Relaxed surfaces of In2Si3O15Ga4 (P21/m)

Miller indices refer to the conventional cell with roughly a = 8.2 Å, b = 6.0 Å, c = 14.0 Å, beta = 119.5°. A slab's termination, or an adsorbate's site, needn't be the most stable one. Unless it was free, the lattice is the bulk crystal's, which may come from another functional.

A (001) slab (8 Ga, 4 In, 30 O and 6 Si atoms), relaxed in r2SCAN with the first 20 atoms held:
48
Lattice="6.0968 0 0 0 8.1243 0 0 0 26.738" pbc="T T F"
O 3.216 0.637 11.681
O 5.929 0.637 11.681
O 0.211 5.142 11.82
O 2.838 5.142 11.82
Si 4.573 0.442 12.602
Ga 1.524 0.563 12.567
O 4.573 6.994 13.112
O 1.524 7.059 13.433
O 1.524 2.1 13.515
Ga 0.001 5.836 13.691
Ga 3.048 5.836 13.691
O 4.573 1.423 13.847
O 4.573 4.601 13.892
O 1.524 4.672 14.241
Ga 4.573 2.971 14.745
Si 1.524 3.106 14.735
O 0.151 2.936 15.65
O 2.898 2.936 15.65
O 3.199 6.432 15.599
O 5.946 6.432 15.599
O 3.286 3.028 7.243
O 5.859 3.028 7.243
Si 4.573 2.627 8.103
In 1.524 3.018 8.124
O 4.573 0.969 8.434
O 1.524 1.112 8.984
O 4.573 3.185 9.641
In 3.093 8.108 9.572
In 6.053 8.108 9.572
O 1.524 4.341 9.656
O 4.573 6.668 9.688
O 1.524 6.868 10.288
In 4.573 4.859 10.691
Si 1.524 5.332 10.872
Si 4.573 6.36 16.531
Ga 1.524 6.514 16.557
O 4.573 4.824 17.174
O 1.524 4.843 17.402
O 1.524 8.095 17.359
Ga 0.025 3.557 17.503
Ga 3.023 3.557 17.503
O 4.573 7.477 17.627
O 4.573 2.533 17.992
O 1.524 2.504 18.142
Si 1.524 0.89 18.698
Ga 4.573 0.774 18.781
O 0.141 0.748 19.518
O 2.908 0.748 19.518

A (001) slab (8 Ga, 4 In, 30 O and 6 Si atoms), relaxed in r2SCAN:
48
Lattice="6.0968 0 0 0 8.1243 0 0 0 26.6495" pbc="T T F"
O 3.189 5.063 7.204
O 5.956 5.063 7.204
Ga 1.524 5 7.935
Si 4.573 4.884 8.019
O 4.573 3.242 8.494
O 1.524 3.209 8.659
Ga 3.07 2.185 9.151
Ga 6.075 2.185 9.151
O 1.524 6.336 9.187
O 4.573 0.912 9.301
O 4.573 5.771 9.386
O 1.524 0.912 9.492
Ga 4.573 7.369 10.177
Si 1.524 7.527 10.21
O 3.233 2.889 10.962
O 5.912 2.889 10.962
O 0.145 7.495 11.139
O 2.904 7.495 11.139
Si 4.573 2.712 11.898
In 1.524 3.087 12.092
O 4.573 1.24 12.552
O 1.524 1.341 13.092
O 4.573 3.769 13.062
In 0 0 13.325
In 3.048 0 13.325
O 1.524 4.355 13.588
O 4.573 6.783 13.558
O 1.524 6.884 14.098
In 4.573 5.038 14.557
Si 1.524 5.412 14.751
O 3.193 0.63 15.511
O 5.952 0.63 15.511
O 0.185 5.236 15.687
O 2.864 5.236 15.687
Si 4.573 0.597 16.439
Ga 1.524 0.755 16.473
O 4.573 7.212 17.157
O 1.524 2.353 17.263
O 1.524 7.213 17.349
O 4.573 1.788 17.462
Ga 0.021 5.939 17.498
Ga 3.027 5.939 17.498
O 4.573 4.915 17.991
O 1.524 4.883 18.155
Si 1.524 3.24 18.63
Ga 4.573 3.124 18.715
O 0.141 3.061 19.446
O 2.908 3.061 19.446
